Relaxed structures from a DFT study of these cases:
- a 2-atom Ni cluster on bare α-Al2O3(0001)
- a single Ni adatom on bare α-Al2O3(0001)
- a 3-atom Ni cluster on bare α-Al2O3(0001)
- a 4-atom Ni cluster on bare α-Al2O3(0001)
- a 5-atom Ni cluster on bare α-Al2O3(0001)
- a 6-atom Ni cluster on bare α-Al2O3(0001)

They can include metastable forms and reference structures, such as a clean host or a free molecule. Learned potentials proposed many of the starting structures, and made any amorphous part.

A slab (Al56Ni3O84, net moment 2 μB), relaxed in r2SCAN+rVV10 with the first 35 atoms held:
143
Lattice="12.5758 0 0 -6.2879 10.891 0 0 0 25.3" pbc="T T F"
Al 0.001 0 2
Al 8.085 1.556 2
Al 3.594 3.112 2
Al -0.897 4.668 2
Al 7.187 6.224 2
Al 2.696 7.78 2
Al -1.796 9.336 2
O 11.002 0.59 2.137
O 1.299 1.069 2.137
O 3.871 1.453 2.137
O 6.511 2.146 2.137
O 9.383 2.625 2.137
O -0.621 3.009 2.137
O 2.019 3.702 2.137
O 4.892 4.181 2.137
O 7.464 4.565 2.137
O -2.472 5.258 2.137
O 0.401 5.737 2.137
O 2.972 6.121 2.137
O 5.612 6.814 2.137
O -4.091 7.293 2.137
O -1.519 7.677 2.137
O 1.121 8.369 2.137
O 3.994 8.848 2.137
O 6.565 9.233 2.137
O -3.37 9.925 2.137
O -0.498 10.404 2.137
O 2.074 10.789 2.137
Al 5.39 1.038 3.002
Al 0.899 2.593 3.002
Al 8.984 4.149 3.002
Al 4.492 5.705 3.002
Al 0.001 7.261 3.002
Al -4.49 8.817 3.002
Al 3.594 10.373 3.002
Al 2.696 0.516 3.287
Al 10.781 2.077 3.285
Al 6.292 3.624 3.276
Al 1.79 5.188 3.282
Al -2.689 6.741 3.288
Al 5.393 8.304 3.285
Al 0.896 9.855 3.285
O 4.272 0.06 4.283
O 6.789 0.561 4.268
O 9.596 0.932 4.271
O -0.217 1.616 4.285
O 2.289 2.113 4.272
O 5.094 2.502 4.277
O 7.872 3.183 4.266
O 10.389 3.673 4.281
O 0.611 4.045 4.281
O 3.379 4.727 4.272
O 5.896 5.244 4.28
O 8.706 5.602 4.28
O -1.101 6.286 4.277
O 1.423 6.78 4.3
O 4.199 7.157 4.291
O 6.955 7.828 4.306
O -3.096 8.337 4.291
O -0.282 8.704 4.28
O 2.481 9.402 4.277
O 4.996 9.894 4.284
O -4.785 10.261 4.287
Al 8.086 1.561 5.145
Al 12.573 0 5.187
Al 3.571 3.094 5.162
Al -0.894 4.673 5.183
Al 7.221 6.208 5.182
Al 2.693 7.811 5.195
Al -1.791 9.328 5.19
Al 4.486 5.703 5.483
Al 5.382 1.025 5.611
Al 0.885 2.587 5.592
Al 9.007 4.143 5.612
Al 0.001 7.259 5.596
Al -4.493 8.819 5.601
Al 3.594 10.385 5.589
O 6.702 2.05 6.414
O 8.363 0.102 6.461
O 11.171 0.484 6.489
O 1.116 0.973 6.49
O 3.864 1.687 6.454
O 9.198 2.51 6.451
O -0.617 3.219 6.486
O 2.184 3.588 6.467
O 4.71 4.14 6.473
O 7.461 4.781 6.453
O -2.282 5.16 6.463
O 0.225 5.642 6.488
O 3.056 6.282 6.548
O 8.27 7.184 6.492
O -1.508 7.877 6.49
O 1.31 8.248 6.489
O 3.801 8.768 6.476
O 6.569 9.434 6.497
O -3.198 9.817 6.495
O -0.686 10.287 6.453
O 5.694 6.633 6.589
Al 6.313 3.603 7.349
Al 2.729 0.524 7.512
Al 10.756 2.098 7.492
Al 1.776 5.169 7.517
Al -2.694 6.73 7.494
Al 5.378 8.333 7.531
Al 0.87 9.888 7.489
Al 8.076 1.534 7.701
Al 3.571 3.091 7.736
Al 0.007 0.02 7.766
Al -0.925 4.665 7.767
Al 7.212 6.191 7.814
Al 2.678 7.823 7.805
Al -1.789 9.376 7.783
Al 4.465 5.768 8.099
O 5.138 2.661 8.517
O 4.148 0.026 8.627
O 6.917 0.492 8.567
O 9.575 1.155 8.633
O -0.414 1.533 8.638
O 2.468 2.014 8.642
O 7.732 3.101 8.552
O -2.051 3.574 8.619
O 0.608 4.248 8.639
O 3.243 4.635 8.585
O 5.999 5.067 8.617
O 8.719 5.765 8.636
O -1.302 6.19 8.64
O 1.564 6.677 8.624
O 4.207 7.389 8.61
O 6.796 7.74 8.634
O -2.914 8.235 8.626
O -0.274 8.927 8.636
O 2.28 9.347 8.641
O 5.171 9.813 8.649
O -4.762 10.481 8.637
Al 0.888 2.592 8.797
Al -0.01 7.265 8.773
Al -4.489 8.82 8.785
Al 3.592 10.394 8.799
Al 9.009 4.157 9.176
Al 5.417 1.051 9.264
Ni 5.464 3.764 10.117
Ni 7.411 2.682 10.417
Ni 5.592 1.925 11.5

A slab (Al56Ni3O84, net moment 2 μB), relaxed in r2SCAN+rVV10 with the first 35 atoms held:
143
Lattice="12.5758 0 0 -6.2879 10.891 0 0 0 25.3" pbc="T T F"
Al 0.001 0 2
Al 8.085 1.556 2
Al 3.594 3.112 2
Al -0.897 4.668 2
Al 7.187 6.224 2
Al 2.696 7.78 2
Al -1.796 9.336 2
O 11.002 0.59 2.137
O 1.299 1.069 2.137
O 3.871 1.453 2.137
O 6.511 2.146 2.137
O 9.383 2.625 2.137
O -0.621 3.009 2.137
O 2.019 3.702 2.137
O 4.892 4.181 2.137
O 7.464 4.565 2.137
O -2.472 5.258 2.137
O 0.401 5.737 2.137
O 2.972 6.121 2.137
O 5.612 6.814 2.137
O -4.091 7.293 2.137
O -1.519 7.677 2.137
O 1.121 8.369 2.137
O 3.994 8.848 2.137
O 6.565 9.233 2.137
O -3.37 9.925 2.137
O -0.498 10.404 2.137
O 2.074 10.789 2.137
Al 5.39 1.038 3.002
Al 0.899 2.593 3.002
Al 8.984 4.149 3.002
Al 4.492 5.705 3.002
Al 0.001 7.261 3.002
Al -4.49 8.817 3.002
Al 3.594 10.373 3.002
Al 2.694 0.519 3.284
Al 10.78 2.074 3.286
Al 6.29 3.631 3.285
Al 1.796 5.185 3.282
Al -2.693 6.741 3.285
Al 5.392 8.3 3.282
Al 0.898 9.854 3.279
O 4.275 0.062 4.282
O 6.788 0.564 4.281
O 9.596 0.936 4.281
O -0.21 1.62 4.279
O 2.304 2.116 4.284
O 5.101 2.49 4.285
O 7.868 3.173 4.289
O 10.385 3.673 4.287
O 0.613 4.042 4.279
O 3.38 4.728 4.281
O 5.895 5.229 4.286
O 8.695 5.601 4.286
O -1.114 6.286 4.285
O 1.402 6.782 4.272
O 4.207 7.151 4.27
O 6.97 7.839 4.287
O -3.095 8.339 4.28
O -0.291 8.715 4.278
O 2.482 9.403 4.267
O 4.999 9.897 4.279
O -4.78 10.268 4.284
Al 2.698 7.786 5.129
Al -0.001 0.006 5.178
Al 8.089 1.553 5.177
Al 3.591 3.115 5.179
Al -0.892 4.666 5.181
Al 7.189 6.223 5.183
Al -1.802 9.329 5.165
Al 5.387 1.042 5.571
Al 0.897 2.593 5.586
Al 8.988 4.149 5.59
Al 4.495 5.703 5.58
Al -0.006 7.254 5.605
Al -4.498 8.817 5.587
Al 3.607 10.374 5.605
O 1.304 8.27 6.434
O 3.816 8.726 6.438
O 8.365 0.11 6.454
O 11.19 0.487 6.465
O 1.116 0.979 6.483
O 3.889 1.655 6.49
O 6.673 2.02 6.499
O 9.197 2.526 6.488
O -0.607 3.213 6.488
O 2.192 3.587 6.482
O 4.707 4.088 6.479
O 7.476 4.772 6.486
O -2.297 5.149 6.489
O 0.218 5.628 6.463
O 2.978 6.318 6.463
O 5.772 6.701 6.496
O 8.298 7.203 6.491
O -1.516 7.899 6.475
O 6.572 9.44 6.486
O -3.202 9.814 6.479
O -0.683 10.312 6.475
Al 0.909 9.855 7.39
Al 2.686 0.519 7.481
Al 10.78 2.063 7.488
Al 6.292 3.634 7.483
Al 1.781 5.193 7.475
Al -2.673 6.745 7.496
Al 5.372 8.321 7.485
Al 2.691 7.758 7.658
Al -1.809 9.324 7.738
Al 12.556 0.001 7.762
Al 8.105 1.536 7.77
Al 3.59 3.122 7.762
Al -0.894 4.683 7.765
Al 7.188 6.232 7.766
O 2.352 9.311 8.52
O 6.968 0.41 8.623
O 9.611 1.11 8.634
O -0.4 1.525 8.636
O 2.474 2.007 8.625
O 5.112 2.708 8.625
O 7.689 3.068 8.627
O -2.015 3.561 8.626
O 0.625 4.262 8.636
O 3.189 4.651 8.619
O 6.066 5.122 8.631
O 8.71 5.809 8.631
O -1.266 6.213 8.626
O 1.564 6.706 8.592
O 6.769 7.753 8.633
O -2.917 8.233 8.637
O -0.266 8.904 8.609
O 5.137 9.798 8.618
O -4.776 10.476 8.624
O -2.186 10.849 8.62
Al 5.395 1.047 8.67
O 4.17 7.381 8.651
Al 0.898 2.598 8.756
Al 8.983 4.147 8.765
Al 4.49 5.716 8.756
Al -4.5 8.817 8.76
Al 0.016 7.228 9.133
Al 3.607 10.386 9.108
Ni 2.39 8.631 10.342
Ni 0.23 9.133 10.482
Ni 1.557 9.083 12.317

A slab (Al56Ni3O84, net moment 2 μB), relaxed in PBEsol with the first 35 atoms held:
143
Lattice="12.5758 0 0 -6.2879 10.891 0 0 0 25.3" pbc="T T F"
Al 0.001 0 2
Al 8.085 1.556 2
Al 3.594 3.112 2
Al -0.897 4.668 2
Al 7.187 6.224 2
Al 2.696 7.78 2
Al -1.796 9.336 2
O 11.002 0.59 2.137
O 1.299 1.069 2.137
O 3.871 1.453 2.137
O 6.511 2.146 2.137
O 9.383 2.625 2.137
O -0.621 3.009 2.137
O 2.019 3.702 2.137
O 4.892 4.181 2.137
O 7.464 4.565 2.137
O -2.472 5.258 2.137
O 0.401 5.737 2.137
O 2.972 6.121 2.137
O 5.612 6.814 2.137
O -4.091 7.293 2.137
O -1.519 7.677 2.137
O 1.121 8.369 2.137
O 3.994 8.848 2.137
O 6.565 9.233 2.137
O -3.37 9.925 2.137
O -0.498 10.404 2.137
O 2.074 10.789 2.137
Al 5.39 1.038 3.002
Al 0.899 2.593 3.002
Al 8.984 4.149 3.002
Al 4.492 5.705 3.002
Al 0.001 7.261 3.002
Al -4.49 8.817 3.002
Al 3.594 10.373 3.002
Al 2.694 0.523 3.301
Al 10.781 2.072 3.296
Al 6.287 3.631 3.296
Al 1.8 5.179 3.294
Al -2.7 6.742 3.296
Al 5.393 8.301 3.299
Al 0.903 9.859 3.287
O 4.27 0.071 4.29
O 6.781 0.556 4.274
O 9.598 0.932 4.276
O -0.21 1.628 4.29
O 2.293 2.123 4.287
O 5.101 2.494 4.29
O 7.871 3.181 4.28
O 10.381 3.67 4.287
O 0.606 4.065 4.309
O 3.378 4.73 4.291
O 5.897 5.226 4.296
O 8.698 5.605 4.294
O -1.113 6.282 4.3
O 1.405 6.782 4.281
O 4.217 7.149 4.281
O 6.98 7.843 4.299
O -3.071 8.332 4.316
O -0.298 8.708 4.288
O 2.473 9.386 4.287
O 4.998 9.892 4.293
O -4.771 10.266 4.304
Al 0.003 0.01 5.206
Al 8.08 1.554 5.15
Al 3.588 3.111 5.196
Al -0.923 4.651 5.21
Al 7.189 6.223 5.202
Al 2.724 7.769 5.173
Al -1.799 9.368 5.199
Al 0.005 7.255 5.499
Al 5.385 1.061 5.626
Al 0.9 2.595 5.608
Al 8.975 4.146 5.603
Al 4.505 5.695 5.607
Al -4.493 8.817 5.617
Al 3.609 10.372 5.627
O 8.346 0.114 6.423
O 11.198 0.488 6.471
O 1.119 0.983 6.515
O 3.861 1.666 6.484
O 6.705 2.05 6.462
O 9.211 2.526 6.479
O -0.607 3.231 6.51
O 2.188 3.595 6.511
O 4.711 4.079 6.508
O 7.475 4.766 6.511
O -2.306 5.134 6.498
O 2.99 6.318 6.485
O 5.785 6.702 6.512
O 8.311 7.199 6.519
O 1.248 8.23 6.489
O 3.793 8.725 6.472
O 6.571 9.436 6.522
O -3.173 9.797 6.518
O -0.687 10.296 6.472
O 0.22 5.725 6.563
O -1.408 7.843 6.604
Al 0.911 9.883 7.365
Al 2.704 0.524 7.523
Al 10.769 2.034 7.516
Al 6.283 3.598 7.516
Al 1.823 5.176 7.544
Al 5.364 8.328 7.545
Al -2.713 6.719 7.56
Al 8.116 1.562 7.712
Al 3.61 3.088 7.794
Al -0.925 4.636 7.833
Al 7.168 6.223 7.794
Al 2.726 7.764 7.759
Al -1.773 9.374 7.845
Al 6.241 10.876 7.817
Al -0.028 7.209 8.134
O 2.31 9.342 8.537
O 6.918 0.483 8.55
O 9.591 1.079 8.598
O -1.314 6.178 8.646
O 1.562 6.703 8.615
O -0.417 1.521 8.674
O 2.489 1.993 8.679
O 5.12 2.669 8.66
O 7.68 3.041 8.666
O 10.537 3.521 8.675
O 0.625 4.249 8.659
O 3.197 4.618 8.675
O 6.077 5.091 8.672
O 8.682 5.807 8.686
O 4.21 7.361 8.678
O 6.769 7.749 8.675
O -2.902 8.237 8.672
O -0.19 8.895 8.652
O 5.082 9.801 8.67
O -4.777 10.484 8.663
O -2.169 10.888 8.684
Al 0.902 2.58 8.75
Al 8.965 4.139 8.794
Al 4.5 5.693 8.788
Al -4.493 8.818 8.772
Al 5.378 1.057 9.198
Al 3.553 10.391 9.323
Ni 1.214 9.162 10.133
Ni 7.463 0.473 10.365
Ni 2.672 10.174 11.55

A slab (Al56Ni3O84, net moment 2 μB), relaxed in rev-vdW-DF2 with the first 35 atoms held:
143
Lattice="12.5758 0 0 -6.2879 10.891 0 0 0 25.3" pbc="T T F"
Al 0.001 0 2
Al 8.085 1.556 2
Al 3.594 3.112 2
Al -0.897 4.668 2
Al 7.187 6.224 2
Al 2.696 7.78 2
Al -1.796 9.336 2
O 11.002 0.59 2.137
O 1.299 1.069 2.137
O 3.871 1.453 2.137
O 6.511 2.146 2.137
O 9.383 2.625 2.137
O -0.621 3.009 2.137
O 2.019 3.702 2.137
O 4.892 4.181 2.137
O 7.464 4.565 2.137
O -2.472 5.258 2.137
O 0.401 5.737 2.137
O 2.972 6.121 2.137
O 5.612 6.814 2.137
O -4.091 7.293 2.137
O -1.519 7.677 2.137
O 1.121 8.369 2.137
O 3.994 8.848 2.137
O 6.565 9.233 2.137
O -3.37 9.925 2.137
O -0.498 10.404 2.137
O 2.074 10.789 2.137
Al 5.39 1.038 3.002
Al 0.899 2.593 3.002
Al 8.984 4.149 3.002
Al 4.492 5.705 3.002
Al 0.001 7.261 3.002
Al -4.49 8.817 3.002
Al 3.594 10.373 3.002
Al 2.694 0.523 3.308
Al 10.781 2.072 3.304
Al 6.287 3.631 3.304
Al 1.8 5.179 3.302
Al -2.7 6.742 3.305
Al 5.394 8.3 3.307
Al 0.903 9.859 3.296
O 4.27 0.071 4.299
O 6.783 0.556 4.285
O 9.597 0.932 4.287
O -0.211 1.627 4.3
O 2.295 2.123 4.298
O 5.101 2.495 4.3
O 7.869 3.179 4.291
O 10.381 3.668 4.296
O 0.606 4.066 4.32
O 3.377 4.731 4.3
O 5.897 5.226 4.305
O 8.698 5.605 4.303
O -1.113 6.282 4.311
O 1.405 6.782 4.293
O 4.217 7.151 4.291
O 6.979 7.842 4.307
O -3.069 8.331 4.327
O -0.298 8.71 4.3
O 2.472 9.385 4.298
O 4.999 9.891 4.302
O -4.77 10.266 4.311
Al 0.004 0.007 5.215
Al 8.081 1.554 5.166
Al 3.588 3.113 5.207
Al -0.925 4.65 5.22
Al 7.189 6.223 5.212
Al 2.723 7.768 5.186
Al -1.799 9.37 5.21
Al 0.005 7.255 5.519
Al 5.384 1.061 5.64
Al 0.9 2.594 5.63
Al 8.973 4.145 5.622
Al 4.506 5.697 5.626
Al -4.491 8.815 5.636
Al 3.609 10.372 5.64
O 8.347 0.111 6.448
O 11.197 0.489 6.49
O 1.122 0.976 6.528
O 3.86 1.664 6.504
O 6.702 2.048 6.487
O 9.21 2.523 6.498
O -0.613 3.231 6.527
O 2.191 3.6 6.526
O 4.712 4.078 6.523
O 7.468 4.766 6.527
O -2.305 5.135 6.514
O 2.988 6.32 6.502
O 5.788 6.708 6.529
O 8.314 7.194 6.535
O 1.249 8.235 6.511
O 3.796 8.728 6.494
O 6.569 9.435 6.534
O -3.171 9.799 6.533
O -0.684 10.298 6.494
O 0.222 5.723 6.585
O -1.412 7.84 6.625
Al 0.911 9.884 7.395
Al 2.703 0.523 7.538
Al 10.768 2.034 7.532
Al 6.282 3.602 7.534
Al 1.824 5.176 7.559
Al -2.717 6.716 7.574
Al 5.371 8.326 7.558
Al 8.115 1.562 7.74
Al 3.608 3.091 7.812
Al 7.167 6.222 7.813
Al 2.728 7.767 7.783
Al 6.249 10.876 7.832
Al -0.926 4.631 7.851
Al -1.779 9.375 7.865
Al -0.032 7.209 8.179
O 6.919 0.486 8.597
O 9.593 1.078 8.624
O 1.563 6.704 8.643
O 2.312 9.342 8.581
O -0.41 1.521 8.701
O 2.483 1.997 8.705
O 5.117 2.67 8.683
O 7.684 3.045 8.695
O 10.534 3.522 8.706
O 0.624 4.244 8.688
O 3.201 4.622 8.703
O 6.071 5.097 8.701
O 8.68 5.8 8.713
O -1.317 6.172 8.673
O 4.212 7.358 8.706
O 6.777 7.749 8.703
O -2.907 8.238 8.702
O -0.196 8.897 8.679
O 5.093 9.801 8.691
O -4.775 10.479 8.692
O -2.169 10.89 8.707
Al 0.901 2.582 8.864
Al 8.967 4.138 8.891
Al 4.497 5.696 8.887
Al -4.493 8.817 8.877
Al 5.371 1.061 9.236
Al 3.57 10.392 9.348
Ni 1.219 9.138 10.205
Ni 7.45 0.473 10.439
Ni 2.718 10.17 11.605

A slab (Al56Ni3O84, net moment 2 μB), relaxed in PBEsol with the first 35 atoms held:
143
Lattice="12.5758 0 0 -6.2879 10.891 0 0 0 25.3" pbc="T T F"
Al 0.001 0 2
Al 8.085 1.556 2
Al 3.594 3.112 2
Al -0.897 4.668 2
Al 7.187 6.224 2
Al 2.696 7.78 2
Al -1.796 9.336 2
O 11.002 0.59 2.137
O 1.299 1.069 2.137
O 3.871 1.453 2.137
O 6.511 2.146 2.137
O 9.383 2.625 2.137
O -0.621 3.009 2.137
O 2.019 3.702 2.137
O 4.892 4.181 2.137
O 7.464 4.565 2.137
O -2.472 5.258 2.137
O 0.401 5.737 2.137
O 2.972 6.121 2.137
O 5.612 6.814 2.137
O -4.091 7.293 2.137
O -1.519 7.677 2.137
O 1.121 8.369 2.137
O 3.994 8.848 2.137
O 6.565 9.233 2.137
O -3.37 9.925 2.137
O -0.498 10.404 2.137
O 2.074 10.789 2.137
Al 5.39 1.038 3.002
Al 0.899 2.593 3.002
Al 8.984 4.149 3.002
Al 4.492 5.705 3.002
Al 0.001 7.261 3.002
Al -4.49 8.817 3.002
Al 3.594 10.373 3.002
Al 2.694 0.519 3.295
Al 10.78 2.074 3.297
Al 6.29 3.631 3.296
Al 1.797 5.186 3.294
Al -2.693 6.741 3.297
Al 5.392 8.3 3.294
Al 0.899 9.854 3.292
O 4.273 0.065 4.292
O 6.787 0.561 4.289
O 9.6 0.937 4.292
O -0.212 1.622 4.287
O 2.303 2.112 4.294
O 5.104 2.49 4.293
O 7.868 3.174 4.298
O 10.385 3.671 4.298
O 0.616 4.042 4.288
O 3.378 4.73 4.291
O 5.895 5.226 4.295
O 8.699 5.601 4.296
O -1.116 6.288 4.293
O 1.4 6.78 4.285
O 4.21 7.152 4.281
O 6.968 7.841 4.297
O -3.097 8.337 4.288
O -0.287 8.715 4.289
O 2.481 9.405 4.278
O 4.998 9.893 4.29
O -4.778 10.269 4.295
Al 2.698 7.787 5.149
Al -0.002 0.007 5.19
Al 8.089 1.551 5.189
Al 3.592 3.114 5.193
Al -0.889 4.668 5.193
Al 7.189 6.222 5.197
Al -1.802 9.328 5.175
Al 5.388 1.042 5.583
Al 0.898 2.593 5.596
Al 8.99 4.149 5.602
Al 4.494 5.704 5.594
Al -0.005 7.256 5.623
Al -4.499 8.815 5.598
Al 3.607 10.372 5.62
O 8.367 0.108 6.475
O 11.191 0.487 6.481
O 1.119 0.981 6.501
O 3.891 1.653 6.507
O 6.673 2.021 6.515
O 9.201 2.527 6.507
O -0.603 3.21 6.508
O 2.191 3.586 6.501
O 4.708 4.089 6.497
O 7.479 4.77 6.505
O -2.298 5.149 6.511
O 0.218 5.625 6.475
O 2.978 6.319 6.482
O 5.773 6.699 6.512
O 8.3 7.205 6.511
O -1.521 7.899 6.488
O 1.305 8.276 6.461
O 3.814 8.728 6.463
O 6.572 9.437 6.508
O -3.206 9.814 6.496
O -0.685 10.314 6.494
Al 0.904 9.859 7.417
Al 2.687 0.52 7.509
Al 10.783 2.063 7.512
Al 6.293 3.632 7.51
Al 1.781 5.193 7.499
Al -2.67 6.745 7.526
Al 5.37 8.316 7.512
Al 2.691 7.756 7.7
Al 12.557 0.001 7.786
Al 8.106 1.535 7.792
Al 3.592 3.121 7.789
Al -0.89 4.688 7.792
Al 7.19 6.23 7.792
Al -1.816 9.322 7.759
O 6.975 0.404 8.646
O 1.562 6.695 8.613
O -0.275 8.907 8.637
O 2.344 9.311 8.583
O -2.194 10.845 8.648
Al 5.395 1.043 8.657
O 9.614 1.12 8.664
O -0.409 1.519 8.67
O 2.483 2.001 8.657
Al 0.898 2.597 8.725
O 5.116 2.713 8.657
O 7.682 3.063 8.657
O -2.004 3.556 8.656
Al 8.986 4.146 8.745
O 0.628 4.27 8.667
O 3.182 4.646 8.65
O 6.077 5.114 8.663
Al 4.494 5.713 8.746
O 8.714 5.818 8.664
O -1.266 6.214 8.662
O 4.179 7.383 8.672
O 6.76 7.746 8.666
O -2.912 8.227 8.668
Al -4.503 8.816 8.736
O 5.148 9.793 8.656
O -4.775 10.486 8.655
Al 3.618 10.394 9.135
Al 0.024 7.226 9.176
Ni 2.308 8.765 10.421
Ni 0.121 9.111 10.508
Ni 1.388 9.026 12.356

A slab (Al56Ni3O84, net moment 2 μB), relaxed in rev-vdW-DF2 with the first 35 atoms held:
143
Lattice="12.5758 0 0 -6.2879 10.891 0 0 0 25.3" pbc="T T F"
Al 0.001 0 2
Al 8.085 1.556 2
Al 3.594 3.112 2
Al -0.897 4.668 2
Al 7.187 6.224 2
Al 2.696 7.78 2
Al -1.796 9.336 2
O 11.002 0.59 2.137
O 1.299 1.069 2.137
O 3.871 1.453 2.137
O 6.511 2.146 2.137
O 9.383 2.625 2.137
O -0.621 3.009 2.137
O 2.019 3.702 2.137
O 4.892 4.181 2.137
O 7.464 4.565 2.137
O -2.472 5.258 2.137
O 0.401 5.737 2.137
O 2.972 6.121 2.137
O 5.612 6.814 2.137
O -4.091 7.293 2.137
O -1.519 7.677 2.137
O 1.121 8.369 2.137
O 3.994 8.848 2.137
O 6.565 9.233 2.137
O -3.37 9.925 2.137
O -0.498 10.404 2.137
O 2.074 10.789 2.137
Al 5.39 1.038 3.002
Al 0.899 2.593 3.002
Al 8.984 4.149 3.002
Al 4.492 5.705 3.002
Al 0.001 7.261 3.002
Al -4.49 8.817 3.002
Al 3.594 10.373 3.002
Al 2.694 0.519 3.303
Al 10.78 2.074 3.305
Al 6.29 3.631 3.304
Al 1.797 5.186 3.302
Al -2.693 6.741 3.304
Al 5.392 8.299 3.302
Al 0.899 9.854 3.3
O 4.273 0.063 4.3
O 6.789 0.56 4.3
O 9.597 0.936 4.301
O -0.213 1.621 4.298
O 2.303 2.113 4.302
O 5.104 2.491 4.303
O 7.867 3.174 4.304
O 10.386 3.671 4.304
O 0.614 4.043 4.297
O 3.378 4.729 4.3
O 5.895 5.226 4.304
O 8.698 5.602 4.304
O -1.116 6.288 4.302
O 1.402 6.782 4.296
O 4.209 7.155 4.293
O 6.969 7.841 4.305
O -3.094 8.337 4.298
O -0.286 8.715 4.299
O 2.48 9.403 4.291
O 4.997 9.893 4.3
O -4.778 10.27 4.302
Al -0.001 0.004 5.201
Al 8.087 1.555 5.199
Al 3.592 3.113 5.202
Al -0.892 4.668 5.203
Al 7.189 6.223 5.205
Al 2.699 7.785 5.168
Al -1.8 9.329 5.186
Al 5.387 1.041 5.609
Al 0.897 2.593 5.617
Al 8.988 4.149 5.621
Al 4.495 5.703 5.614
Al -0.004 7.255 5.636
Al -4.497 8.815 5.619
Al 3.604 10.373 5.632
O 8.365 0.103 6.501
O 11.188 0.487 6.504
O 1.118 0.976 6.519
O 3.882 1.655 6.522
O 6.679 2.027 6.527
O 9.201 2.524 6.52
O -0.61 3.211 6.522
O 2.192 3.59 6.518
O 4.711 4.084 6.516
O 7.473 4.77 6.521
O -2.297 5.151 6.523
O 0.219 5.626 6.498
O 2.976 6.319 6.502
O 5.778 6.704 6.529
O 8.303 7.2 6.527
O -1.518 7.895 6.511
O 1.304 8.276 6.49
O 3.81 8.736 6.496
O 6.569 9.437 6.522
O -3.202 9.818 6.514
O -0.682 10.306 6.509
Al 0.901 9.858 7.445
Al 2.688 0.52 7.52
Al 10.782 2.066 7.523
Al 6.293 3.63 7.521
Al 1.783 5.191 7.515
Al -2.675 6.742 7.536
Al 5.375 8.313 7.527
Al 2.691 7.756 7.735
Al 12.563 0.001 7.803
Al 8.101 1.54 7.807
Al 3.591 3.118 7.804
Al -0.894 4.681 7.807
Al 7.189 6.229 7.809
Al -1.814 9.325 7.777
O 1.561 6.69 8.649
O 2.341 9.305 8.641
O 6.97 0.412 8.677
O 9.611 1.124 8.684
O -0.404 1.52 8.697
O 2.48 2.002 8.688
O 5.113 2.707 8.688
O 7.684 3.065 8.688
O -2.011 3.558 8.686
O 0.624 4.262 8.696
O 3.186 4.642 8.681
O 6.072 5.115 8.69
O 8.71 5.812 8.692
O -1.274 6.206 8.683
O 4.184 7.376 8.703
O 6.769 7.747 8.695
O -2.912 8.23 8.698
O -0.277 8.901 8.668
O 5.15 9.792 8.68
O -4.772 10.481 8.685
O -2.19 10.845 8.684
Al 5.394 1.043 8.809
Al 0.899 2.595 8.843
Al 8.984 4.145 8.848
Al 4.492 5.709 8.846
Al -4.499 8.816 8.847
Al 3.622 10.4 9.15
Al 0.016 7.217 9.195
Ni 2.279 8.805 10.516
Ni 0.062 9.104 10.575
Ni 1.322 9.057 12.463
